Relaxed structures from a DFT study of an O vacancy near the interface of amorphous Al2O3 on amorphous InGa3Zn2O8

They can include metastable forms and reference structures, such as a clean host or a free molecule. Learned potentials proposed many of the starting structures, and made any amorphous part.

A reaction's end (Al52Ga30HIn10O157Zn20, charge +1), relaxed in r2SCAN:
270
Lattice="11 0 0 0 11 0 0 0 25.3497" pbc="T T T"
Ga 8.355 3.899 0.228
O 7.855 9.378 0.236
O 0.279 9.911 0.292
In 2.519 3.908 0.427
Zn 7.54 0.336 0.706
Zn 3.602 0.665 0.68
O 5.601 7.196 0.729
Ga 9.58 9.099 0.925
Ga 5.539 5.242 0.975
Ga 3.444 7.347 1.019
O 8.941 5.463 1.145
O 5.786 3.197 1.214
O 3.68 5.47 1.17
In 10.971 6.197 1.231
O 1.513 7.728 1.207
O 8.975 2.814 1.61
O 2.979 2.286 1.666
Zn 10.921 2.878 1.679
O 3.289 10.08 1.72
O 0.352 0.996 1.782
Zn 1.432 9.705 1.908
O 8.972 10.565 2.133
O 6.25 0.356 2.18
O 0.761 4.478 2.319
O 9.851 7.8 2.324
Ga 6.017 2.099 2.629
Zn 8.282 6.386 2.743
O 5.993 5.507 2.822
O 3.932 7.806 2.813
Ga 10.261 0.397 3.169
O 7.259 7.973 3.153
Zn 8.692 3.64 3.283
Ga 2.794 2.008 3.445
Ga 5.617 7.274 3.403
Ga 3.853 9.838 3.441
In 7.274 10.003 3.438
O 0.356 9.84 3.602
O 4.616 2.539 3.866
Zn 4.739 4.574 3.907
O 0.924 6.732 3.911
O 7.252 2.452 3.961
Ga 10.686 8.082 3.955
O 2.882 0.337 4.116
Ga 1.232 4.817 4.066
O 9.952 1.869 4.311
O 8.718 5.224 4.29
Zn 2.776 7.137 4.35
O 5.42 9.727 4.385
O 1.717 2.937 4.572
O 3.068 5.207 4.663
O 8.629 10.683 4.91
O 2.963 8.907 5.071
Zn 1.61 10.337 5.091
Ga 8.25 1.513 5.249
O 5.175 7.183 5.238
Ga 5.433 2.422 5.57
O 5.859 4.238 5.633
O 10.039 8.03 5.658
O 0.464 4.696 5.807
Zn 10.668 2.9 5.859
Ga 4.659 8.86 5.985
O 6.596 1.12 6.128
In 7.788 4.956 6.157
In 2.39 3.884 6.51
Zn 4.779 5.803 6.484
O 8.688 2.87 6.56
Zn 10.711 6.325 6.574
In 9.022 9.547 6.648
O 3.986 2.437 6.744
O 0.578 10.386 6.665
O 4.545 10.451 7.018
O 7.006 9.112 7.142
O 0.915 2.464 7.438
O 9.138 5.734 7.466
O 1.222 7.113 7.512
Ga 6.333 10.817 7.485
Zn 1.645 0.654 7.628
O 3.498 5.128 7.74
O 6.314 5.847 7.736
Ga 0.833 8.839 7.71
O 4.216 8.026 7.81
O 8.66 0.229 8.017
Ga 4.417 1.96 8.459
O 10.102 9.041 8.517
In 8.008 2.255 8.557
O 6.107 1.254 8.735
Zn 2.809 6.739 8.655
In 6.174 7.79 8.725
Ga 3.868 9.776 8.675
O 3.13 0.765 8.894
O 2.038 9.524 8.874
Ga 5.541 4.813 9.132
Ga 0.345 2.684 9.214
Zn 8.883 5.137 9.251
O 9.64 3.195 9.587
O 7.196 4.025 9.559
O 5.549 9.746 9.556
Ga 9.574 10.805 9.645
O 0.163 0.848 9.739
O 4.471 3.329 9.69
O 1.564 3.91 9.852
O 7.87 7.418 9.858
Ga 9.628 7.921 9.92
O 4.936 6.316 10.008
Zn 1.851 0.027 10.298
O 10.22 6.25 10.271
O 8.229 0.887 10.533
Zn 6.284 0.238 10.629
O 2.248 6.939 10.675
Ga 3.041 3.326 10.854
O 9.845 9.456 11.031
In 0.822 5.378 11.216
H 7.567 4.392 11.33
O 2.971 9.821 11.275
O 2.36 1.719 11.491
Zn 7.626 6.728 11.626
In 9.171 2.345 11.704
Ga 4.21 6.467 11.707
Ga 2.135 8.367 11.926
O 5.25 1.032 12.026
O 3.326 4.746 12.027
O 8.09 4.863 12.021
O 10.875 3.487 12.114
O 5.892 7.087 12.38
Zn 3.637 0.172 12.488
Ga 1.038 1.491 12.808
Ga 9.826 9.104 12.888
O 10.215 1.023 13.03
O 3.383 7.531 13.031
O 8.422 7.907 13.008
O 0.579 8.297 13
O 7.605 2.615 13.206
Ga 5.724 2.321 13.269
O 0.65 5.621 13.294
Ga 6.639 8.337 13.546
O 1.919 10.988 13.489
Zn 4.161 4.075 13.674
Al 8.074 4.251 13.722
O 6.579 10.117 13.697
Al 0.216 4.025 13.867
O 1.41 2.738 14.039
Al 0.72 7.039 14.287
O 9.803 9.917 14.55
O 9.583 3.935 14.563
O 7.503 5.6 14.715
Ga 9.699 0.757 14.834
Al 3.74 7.517 14.83
O 4.231 5.696 14.932
O 5.552 1.497 15.06
O 5.793 7.638 15.101
O 3.441 9.326 15.091
Al 2.077 10.473 15.149
Al 6.49 10.983 15.188
O 2.107 6.818 15.301
O 10.361 7.225 15.365
O 3.277 3.47 15.586
Al 5.885 5.825 15.604
O 8.102 0.483 15.827
Al 1.601 2.534 15.836
O 0.826 4.296 15.817
Al 8.75 6.524 15.763
Al 2.557 5.145 15.857
O 2.393 0.957 16.038
O 10.668 1.885 15.998
O 8.334 8.243 16.112
Al 10.067 8.914 16.062
O 0.784 9.644 16.072
Al 4.806 2.732 16.157
Al 9.909 3.583 16.4
O 5.892 4.147 16.395
O 5.83 9.882 16.424
Al 6.663 8.287 16.707
Al 4.176 9.397 16.719
O 9.059 5.175 16.883
O 8.2 2.88 16.964
O 4.13 7.668 16.996
O 6.803 6.395 17.113
Al 7.398 4.418 17.336
Al 8.051 1.223 17.468
O 2.66 5.324 17.603
O 4.431 1.982 17.669
O 3.033 10.218 17.664
O 1.674 2.598 17.771
Al 1.298 9.639 17.797
Al 2.814 1.05 17.926
O 10.291 9.115 18.078
O 10.439 3.492 18.2
Al 2.975 6.991 18.152
O 6.64 0.62 18.321
O 1.514 7.97 18.253
O 9.473 0.804 18.439
Al 1.311 4.352 18.384
O 6.922 8.563 18.44
Al 0.04 1.812 18.494
O 1.026 0.233 18.566
O 0.224 5.744 18.586
Al 7.347 6.856 18.905
Al 9.565 5.074 18.96
O 9.097 6.886 19.048
Al 10.865 7.444 18.962
O 7.612 4.802 19.052
Al 5.254 1.579 19.218
Al 9.56 10.251 19.332
Al 6.479 10.079 19.397
O 3.515 0.962 19.674
O 4.827 9.368 19.658
O 3.569 6.805 19.781
O 6.081 2.931 20.13
O 1.988 4.262 20.09
O 6.065 6.458 20.067
O 0.575 1.919 20.222
O 8.071 10.077 20.218
Al 1.088 0.176 20.47
Al 6.245 4.72 20.527
O 5.834 0.48 20.621
Al 5.011 7.845 20.645
O 2.201 9.761 20.578
O 9.877 4.727 20.679
O 0.281 7.513 20.683
Al 3.881 10.488 20.679
Al 3.045 5.514 20.841
O 10.548 10.336 20.756
Al 1.395 3.036 21.255
O 4.473 4.613 21.39
Al 6.676 1.835 21.491
Al 1.825 8.171 21.541
Al 0.139 5.844 21.552
O 6.359 8.594 21.607
O 1.896 6.268 21.939
O 3.687 8.218 21.887
Al 7.713 9.584 21.894
O 8.354 2.36 21.976
O 7.282 4.898 22.031
Al 8.967 4.227 22.153
O 1.104 0.431 22.264
O 2.778 2.463 22.259
O 0.494 3.987 22.399
O 4.013 10.948 22.482
Al 10.725 10.196 22.589
Al 4.223 3.406 22.667
O 9.201 9.07 22.719
O 5.715 2.471 22.847
O 9.87 6.045 22.78
O 7.205 0.114 22.853
Al 2.576 0.836 23.05
O 0.92 8.855 23.042
O 5.082 6.402 23.421
Al 8.541 1.378 23.471
Al 6.655 5.777 23.451
Al 4.287 7.92 23.493
Al 5.471 10.817 23.529
Al 9.325 7.486 23.556
O 10.04 0.488 23.879
O 9.323 3.771 23.948
Al 0.089 3.974 24.079
O 7.656 7.124 24.051
O 5.459 9.155 24.146
O 4.106 3.501 24.427
O 2.155 0.555 24.702
O 2.962 8.022 24.651
Al 5.759 2.614 24.775
O 6.688 4.588 24.833
Al 1.139 8.406 24.79
O 5.178 0.877 24.906
O 7.585 1.931 24.871
O 0.973 5.175 24.999
O 10.347 7.719 24.992
O 0.562 2.603 25.091
Al 6.646 8.203 25.073
Al 0.449 0.76 25.244

A reaction's end (Al52Ga30HIn10O157Zn20, charge +1), relaxed in r2SCAN:
270
Lattice="11 0 0 0 11 0 0 0 25.3497" pbc="T T T"
Ga 8.36 3.914 0.223
O 7.861 9.389 0.23
O 0.283 9.914 0.28
In 2.512 3.909 0.425
Zn 7.561 0.352 0.722
Zn 3.608 0.695 0.695
O 5.593 7.186 0.704
Ga 9.581 9.105 0.933
Ga 5.535 5.235 0.972
Ga 3.438 7.343 1.002
O 8.935 5.477 1.149
O 5.78 3.21 1.209
O 3.676 5.47 1.164
O 1.513 7.732 1.202
In 10.974 6.199 1.262
O 8.977 2.834 1.605
O 2.984 2.309 1.683
Zn 10.923 2.883 1.691
O 3.29 10.109 1.722
O 0.355 1.001 1.764
Zn 1.438 9.716 1.9
O 8.975 10.573 2.134
O 6.259 0.374 2.183
O 0.764 4.477 2.342
O 9.854 7.811 2.335
Ga 6.022 2.117 2.628
O 5.994 5.52 2.809
Zn 8.285 6.424 2.751
O 3.925 7.825 2.781
O 7.238 8.014 3.089
Ga 10.276 0.4 3.159
Zn 8.688 3.7 3.263
Ga 5.61 7.295 3.349
Ga 3.847 9.874 3.443
Ga 2.805 2.032 3.463
In 7.272 10.028 3.462
O 0.364 9.848 3.594
O 7.272 2.486 3.933
O 4.631 2.557 3.878
Zn 4.75 4.593 3.909
O 0.925 6.731 3.89
Ga 10.693 8.092 3.968
O 2.864 0.36 4.123
Ga 1.248 4.824 4.092
O 9.998 1.878 4.282
O 8.716 5.268 4.293
Zn 2.775 7.152 4.314
O 5.409 9.783 4.399
O 1.742 2.96 4.6
O 3.088 5.231 4.689
O 8.636 10.711 4.92
O 2.941 8.925 5.032
Zn 1.593 10.359 5.103
Ga 8.288 1.555 5.202
O 5.16 7.235 5.176
Ga 5.446 2.468 5.586
O 5.877 4.275 5.631
O 10.047 8.052 5.662
O 0.504 4.713 5.842
Zn 10.697 2.911 5.864
Ga 4.609 8.872 5.971
O 6.634 1.182 6.127
In 7.795 5.011 6.183
Zn 4.787 5.871 6.418
O 8.736 2.902 6.491
In 2.417 3.89 6.556
Zn 10.732 6.348 6.592
In 9.091 9.613 6.684
O 0.574 10.361 6.684
O 4.016 2.452 6.774
O 4.511 10.468 6.997
O 7.065 9.19 7.193
Ga 6.288 10.839 7.395
O 0.931 2.465 7.457
O 9.155 5.787 7.473
O 1.302 7.095 7.477
Zn 1.61 0.64 7.674
O 6.31 6.008 7.658
Ga 0.844 8.8 7.737
O 3.623 5.117 7.764
O 4.213 8.059 7.776
O 8.823 0.288 8.058
Ga 4.435 1.95 8.494
In 8.002 2.238 8.451
O 10.117 8.972 8.503
O 6.109 1.186 8.719
Zn 2.873 6.754 8.672
Ga 3.86 9.794 8.68
In 6.184 7.84 8.75
O 3.132 0.764 8.914
O 2.03 9.541 8.884
Ga 5.444 4.851 8.958
Ga 0.336 2.717 9.235
O 7.116 4.009 9.16
Zn 8.802 5.114 9.221
O 9.611 3.219 9.519
O 5.485 9.707 9.621
O 4.49 3.328 9.706
Ga 9.576 10.905 9.75
O 0.194 0.894 9.805
O 1.598 3.956 9.79
Ga 9.55 7.937 9.908
O 4.879 6.329 9.966
O 7.803 7.427 9.973
Zn 1.847 0.023 10.323
O 10.114 6.249 10.281
Zn 6.286 0.218 10.613
O 8.193 0.959 10.563
O 2.139 6.978 10.6
Ga 3.052 3.372 10.842
O 9.835 9.479 11.027
In 0.795 5.432 11.103
O 2.969 9.837 11.302
O 2.39 1.782 11.523
In 8.995 2.584 11.636
Zn 7.835 6.382 11.634
Ga 4.393 6.374 11.742
O 10.978 3.411 11.937
Ga 2.204 8.325 11.889
O 5.274 1.006 12.036
O 3.374 4.759 12.044
O 8.384 4.618 12.098
Zn 3.586 0.258 12.446
O 6.074 6.812 12.427
Ga 0.949 1.604 12.738
Ga 9.864 9.063 12.862
O 10.106 1.194 12.994
O 3.515 7.509 12.965
O 8.544 7.774 12.991
O 0.657 8.312 13.011
O 0.583 5.627 13.22
Ga 5.718 2.307 13.266
O 1.807 0.067 13.428
O 7.563 2.558 13.472
Ga 6.76 8.197 13.475
Al 0.101 4.018 13.606
O 6.675 9.978 13.649
Zn 4.174 4.042 13.705
Al 8.118 4.222 13.768
O 1.277 2.828 14.074
Al 0.736 7.014 14.246
O 9.796 9.944 14.493
O 9.662 3.972 14.606
Ga 9.63 0.807 14.748
O 7.557 5.601 14.734
Al 3.774 7.485 14.786
O 5.419 1.3 14.997
O 4.275 5.653 14.967
O 3.39 9.305 15.046
Al 2.036 10.465 15.04
O 5.814 7.615 15.064
Al 6.512 10.878 15.11
O 2.14 6.737 15.222
O 10.417 7.26 15.363
O 3.22 3.428 15.562
Al 5.94 5.838 15.565
Al 8.827 6.52 15.727
O 8.073 0.478 15.798
O 2.549 1.017 15.818
Al 1.463 2.531 15.846
H 6.2 3.336 15.848
Al 2.616 5.11 15.893
O 10.661 1.853 15.996
Al 4.102 1.954 15.96
Al 10.056 8.951 16.013
O 8.339 8.216 16.1
O 0.76 9.733 16.057
O 0.861 4.271 16.191
Al 9.965 3.599 16.428
O 6.01 4.13 16.366
O 5.807 9.85 16.384
Al 6.648 8.262 16.692
Al 4.138 9.409 16.678
O 9.098 5.199 16.896
O 8.22 2.889 16.953
O 4.122 7.691 16.971
O 6.758 6.358 17.139
Al 8.044 1.219 17.442
Al 7.479 4.457 17.372
O 2.74 5.332 17.627
O 2.985 10.267 17.605
O 4.34 1.818 17.669
O 1.655 2.461 17.79
Al 1.258 9.634 17.779
O 10.304 9.117 18.072
Al 2.75 0.998 18.175
Al 1.281 4.353 18.237
Al 2.998 7.003 18.151
O 1.523 7.969 18.22
O 6.637 0.606 18.3
O 10.42 3.468 18.254
O 9.458 0.786 18.44
O 6.915 8.557 18.42
O 1.011 0.194 18.631
Al 0.007 1.796 18.559
O 0.227 5.748 18.58
Al 7.351 6.865 18.916
Al 9.588 5.079 19.001
Al 10.873 7.441 18.956
O 7.644 4.799 19.082
O 9.1 6.893 19.067
Al 5.263 1.542 19.212
Al 9.556 10.234 19.341
Al 6.475 10.069 19.394
O 4.816 9.365 19.652
O 3.514 0.932 19.8
O 3.573 6.825 19.788
O 1.971 4.243 20.02
O 6.072 2.921 20.103
O 6.064 6.448 20.061
O 8.067 10.043 20.211
O 0.564 1.889 20.272
Al 1.062 0.145 20.535
Al 6.232 4.71 20.526
O 5.869 0.469 20.613
Al 5.011 7.832 20.644
O 2.175 9.735 20.589
O 9.887 4.723 20.707
O 0.284 7.505 20.677
Al 3.029 5.487 20.783
O 10.516 10.328 20.789
Al 3.863 10.407 20.754
Al 1.398 3.061 21.233
O 4.459 4.596 21.357
Al 6.674 1.835 21.483
Al 1.818 8.153 21.546
Al 0.148 5.84 21.569
O 6.355 8.588 21.596
O 1.919 6.263 21.912
O 3.693 8.276 21.882
Al 7.705 9.58 21.897
O 8.347 2.362 21.974
O 7.27 4.897 22.028
Al 8.95 4.228 22.16
O 1.106 0.384 22.311
O 2.765 2.462 22.251
O 0.533 4.017 22.403
O 4.019 10.951 22.512
Al 10.706 10.173 22.624
Al 4.212 3.406 22.656
O 9.184 9.062 22.736
O 5.708 2.475 22.833
O 9.877 6.051 22.792
O 7.204 0.111 22.857
O 0.9 8.818 23.046
Al 2.578 0.849 23.066
Al 6.642 5.784 23.445
O 5.07 6.408 23.368
Al 8.534 1.377 23.471
Al 4.292 7.932 23.487
Al 9.32 7.482 23.574
Al 5.479 10.826 23.553
O 10.03 0.489 23.886
O 9.328 3.777 23.94
Al 0.093 3.994 24.077
O 7.646 7.122 24.052
O 5.467 9.157 24.149
O 4.101 3.507 24.417
O 2.96 8.022 24.639
O 2.165 0.583 24.719
Al 5.761 2.628 24.768
O 6.683 4.588 24.819
Al 1.131 8.394 24.796
O 5.181 0.895 24.915
O 7.585 1.942 24.867
O 0.967 5.192 25.012
O 10.336 7.719 25.011
O 0.562 2.619 25.087
Al 6.653 8.211 25.082
Al 0.452 0.771 25.243

A reaction's end (Al52Ga30HIn10O157Zn20, charge +1), relaxed in r2SCAN:
270
Lattice="11 0 0 0 11 0 0 0 25.3497" pbc="T T T"
Ga 8.36 3.918 0.235
O 7.862 9.386 0.225
O 0.279 9.911 0.287
In 2.515 3.906 0.432
Zn 7.548 0.339 0.725
Zn 3.601 0.679 0.682
O 5.599 7.192 0.714
Ga 9.579 9.1 0.931
Ga 5.536 5.237 0.971
Ga 3.435 7.343 1.005
O 5.783 3.2 1.213
O 3.678 5.47 1.163
O 8.938 5.478 1.159
O 1.511 7.729 1.198
In 10.975 6.197 1.251
O 8.975 2.834 1.616
O 2.984 2.294 1.676
Zn 10.92 2.88 1.691
O 3.282 10.104 1.725
O 0.351 0.998 1.766
Zn 1.432 9.701 1.907
O 8.967 10.565 2.142
O 6.252 0.363 2.189
O 0.773 4.473 2.331
O 9.852 7.805 2.329
Ga 6.017 2.107 2.633
O 5.99 5.514 2.812
Zn 8.286 6.415 2.763
O 3.92 7.82 2.785
O 7.239 8.005 3.11
Ga 10.271 0.396 3.157
Zn 8.679 3.686 3.279
Ga 5.606 7.29 3.352
Ga 3.841 9.868 3.447
Ga 2.8 2.021 3.457
In 7.267 10.021 3.472
O 0.353 9.839 3.595
O 7.261 2.472 3.949
O 4.622 2.552 3.878
Zn 4.745 4.588 3.911
O 0.919 6.725 3.889
Ga 10.683 8.083 3.969
O 2.854 0.352 4.127
Ga 1.241 4.819 4.086
O 9.983 1.866 4.288
O 8.705 5.254 4.308
Zn 2.769 7.146 4.321
O 5.401 9.776 4.405
O 1.734 2.953 4.589
O 3.081 5.223 4.693
O 8.62 10.699 4.942
O 2.932 8.921 5.037
Zn 1.58 10.351 5.102
Ga 8.277 1.541 5.22
O 5.145 7.228 5.179
Ga 5.439 2.462 5.587
O 5.866 4.269 5.638
O 10.027 8.033 5.659
O 0.492 4.7 5.836
Zn 10.684 2.903 5.861
Ga 4.6 8.865 5.978
O 6.621 1.175 6.14
In 7.783 4.998 6.2
Zn 4.771 5.868 6.425
O 8.729 2.881 6.515
In 2.409 3.88 6.544
Zn 10.716 6.332 6.593
In 9.077 9.593 6.7
O 0.544 10.345 6.675
O 4.006 2.444 6.772
O 4.503 10.459 7.004
O 7.046 9.178 7.202
O 0.92 2.446 7.449
Ga 6.28 10.832 7.406
O 9.15 5.76 7.49
O 1.302 7.076 7.452
Zn 1.601 0.616 7.656
O 6.292 6.004 7.666
Ga 0.826 8.775 7.722
O 3.609 5.102 7.769
O 4.192 8.048 7.785
O 8.787 0.265 8.097
Ga 4.417 1.94 8.493
In 7.989 2.235 8.486
O 10.106 8.919 8.491
O 6.091 1.179 8.732
Zn 2.837 6.73 8.691
Ga 3.841 9.783 8.682
In 6.162 7.834 8.76
O 3.113 0.755 8.903
O 2.006 9.543 8.857
Ga 5.415 4.845 8.957
Ga 0.312 2.708 9.212
O 7.089 4.007 9.163
Zn 8.771 5.118 9.246
O 9.602 3.226 9.561
O 5.463 9.701 9.636
O 4.464 3.317 9.712
O 0.156 0.9 9.819
O 1.538 3.958 9.804
Ga 9.535 10.922 9.793
Ga 9.53 7.928 9.917
O 4.838 6.321 9.967
O 7.778 7.425 9.983
Zn 1.809 0.016 10.3
O 10.06 6.238 10.345
Zn 6.277 0.211 10.613
O 8.171 0.993 10.599
O 2.049 6.951 10.597
Ga 3.002 3.37 10.819
O 9.802 9.483 11.03
In 0.725 5.387 11.187
O 2.918 9.819 11.278
O 2.368 1.76 11.482
In 9.041 2.605 11.684
Ga 4.375 6.373 11.746
Zn 7.831 6.385 11.657
Ga 2.149 8.305 11.865
O 5.244 0.981 12.045
O 3.332 4.759 12.025
O 10.993 3.433 12.092
O 8.321 4.603 12.118
Zn 3.54 0.236 12.42
O 6.053 6.831 12.421
Ga 0.942 1.609 12.725
O 3.485 7.522 12.937
Ga 9.839 9.087 12.878
O 10.11 1.155 13.002
O 8.508 7.809 12.999
O 0.614 8.318 13.008
Ga 5.679 2.409 13.098
O 0.597 5.631 13.29
O 1.826 0.069 13.454
O 7.484 2.543 13.46
Ga 6.728 8.213 13.482
Zn 4.05 4.021 13.688
O 6.615 10.004 13.666
Al 8.087 4.195 13.793
Al 0.222 4.026 13.858
O 1.435 2.756 14.049
Al 0.707 7.05 14.271
O 9.787 9.948 14.528
O 9.618 3.867 14.603
Al 3.767 7.507 14.748
Ga 9.668 0.809 14.777
O 7.53 5.578 14.755
O 4.237 5.673 14.917
O 3.421 9.327 15.047
O 5.795 7.615 15.062
Al 2.037 10.478 15.077
Al 6.54 10.867 15.145
H 4.394 0.94 15.165
O 5.303 1.324 15.177
O 2.13 6.823 15.236
O 10.383 7.246 15.389
O 3.273 3.482 15.608
Al 5.896 5.824 15.579
O 8.058 0.523 15.795
Al 1.602 2.511 15.83
Al 8.777 6.527 15.762
O 0.84 4.298 15.851
Al 2.541 5.167 15.855
O 2.506 0.951 15.975
O 10.695 1.85 16.016
Al 10.06 8.94 16.044
O 8.324 8.243 16.098
O 0.78 9.672 16.056
Al 4.767 2.83 16.272
Al 9.938 3.571 16.411
O 5.921 4.137 16.383
O 5.819 9.848 16.397
Al 6.646 8.254 16.702
Al 4.155 9.375 16.683
O 9.084 5.178 16.89
O 8.212 2.88 16.98
O 4.146 7.66 16.989
O 6.793 6.381 17.116
Al 7.428 4.434 17.332
Al 8.04 1.219 17.466
O 2.672 5.327 17.599
O 4.42 2.025 17.736
O 3.044 10.213 17.652
O 1.69 2.566 17.752
Al 1.302 9.634 17.776
Al 2.822 1.032 17.954
O 10.3 9.114 18.065
O 10.463 3.484 18.203
Al 2.993 6.992 18.154
O 1.525 7.964 18.228
O 6.623 0.608 18.309
O 9.469 0.787 18.423
Al 1.313 4.342 18.367
O 6.92 8.555 18.43
Al 0.041 1.792 18.476
O 1.04 0.224 18.552
O 0.235 5.74 18.581
Al 7.353 6.854 18.91
Al 10.875 7.441 18.948
Al 9.575 5.076 18.96
O 9.104 6.889 19.041
O 7.623 4.804 19.051
Al 5.263 1.565 19.258
Al 9.56 10.238 19.325
Al 6.478 10.068 19.397
O 3.523 0.929 19.692
O 4.83 9.356 19.664
O 3.576 6.799 19.784
O 6.1 2.924 20.142
O 1.992 4.248 20.076
O 6.072 6.45 20.07
O 0.583 1.908 20.206
O 8.073 10.062 20.209
Al 1.091 0.167 20.466
Al 6.252 4.713 20.535
O 5.861 0.472 20.63
O 2.189 9.742 20.568
O 9.882 4.726 20.676
O 0.287 7.509 20.67
Al 5.02 7.834 20.653
O 10.547 10.336 20.749
Al 3.868 10.445 20.697
Al 3.046 5.5 20.833
Al 1.391 3.03 21.249
O 4.476 4.601 21.382
Al 6.694 1.827 21.508
Al 0.14 5.844 21.547
Al 1.823 8.163 21.54
O 6.367 8.588 21.606
O 1.9 6.261 21.93
O 3.688 8.233 21.883
Al 7.716 9.585 21.893
O 8.368 2.361 21.987
O 7.289 4.897 22.034
Al 8.976 4.231 22.159
O 1.113 0.424 22.255
O 2.779 2.462 22.252
O 0.492 3.983 22.396
O 4.016 10.945 22.482
Al 10.727 10.195 22.587
Al 4.225 3.402 22.668
O 9.205 9.071 22.715
O 9.872 6.051 22.772
O 7.21 0.117 22.852
O 5.719 2.47 22.85
Al 2.58 0.838 23.048
O 0.917 8.849 23.036
Al 6.657 5.78 23.45
O 5.082 6.404 23.392
Al 8.549 1.376 23.482
Al 4.291 7.923 23.491
Al 5.475 10.819 23.534
Al 9.326 7.488 23.558
O 10.051 0.49 23.873
O 9.327 3.785 23.956
O 7.657 7.126 24.049
Al 0.094 3.978 24.082
O 5.464 9.155 24.144
O 4.106 3.5 24.427
O 2.959 8.022 24.64
O 2.159 0.559 24.698
Al 5.764 2.614 24.778
O 6.689 4.59 24.83
Al 1.132 8.403 24.789
O 5.177 0.88 24.907
O 7.59 1.929 24.877
O 0.971 5.182 25.004
O 10.345 7.718 24.994
O 0.568 2.608 25.091
Al 6.652 8.208 25.076
Al 0.453 0.763 25.243
